Relaxed crystal structures

BaReN3 (C2/c), relaxed in r2SCAN:
{"group": "C2/c", "cell": {"a": 11.133, "b": 11.326, "c": 6.121, "beta": 102.34}, "sites": [["Ba", "4e", 0, 0.0996, 0.25], ["Ba", "4e", 0, 0.6732, 0.25], ["Re", "8f", 0.2127, 0.4172, 0.261], ["N", "8f", 0.128, 0.1071, 0.6798], ["N", "8f", 0.1381, 0.2849, 0.1819], ["N", "8f", 0.1615, 0.4805, 0.5149]]}

SrReN3 (C2/c), relaxed in r2SCAN:
{"group": "C2/c", "cell": {"a": 10.963, "b": 10.417, "c": 6.166, "beta": 106.34}, "sites": [["Sr", "4e", 0, 0.0921, 0.25], ["Sr", "4e", 0, 0.6829, 0.25], ["Re", "8f", 0.2103, 0.4136, 0.2527], ["N", "8f", 0.1242, 0.1085, 0.6663], ["N", "8f", 0.1372, 0.2679, 0.1664], ["N", "8f", 0.1547, 0.48, 0.4964]]}

ThNbN3 (Cmcm), relaxed in r2SCAN:
{"group": "Cmcm", "cell": {"a": 3.666, "b": 13.453, "c": 6.075}, "sites": [["Th", "4c", 0, 0.1758, 0.25], ["Nb", "4c", 0, 0.4302, 0.25], ["N", "4c", 0, 0.9927, 0.25], ["N", "8f", 0, 0.3367, 0.0136]]}

ScWN3 (C2/c), relaxed in r2SCAN:
{"group": "C2/c", "cell": {"a": 11.098, "b": 9.208, "c": 5.984, "beta": 114.02}, "sites": [["Sc", "4e", 0, 0.0904, 0.25], ["Sc", "4e", 0, 0.7314, 0.25], ["W", "8f", 0.2089, 0.4099, 0.207], ["N", "8f", 0.1073, 0.1038, 0.6563], ["N", "8f", 0.126, 0.2407, 0.1766], ["N", "8f", 0.1421, 0.5417, 0.3773]]}
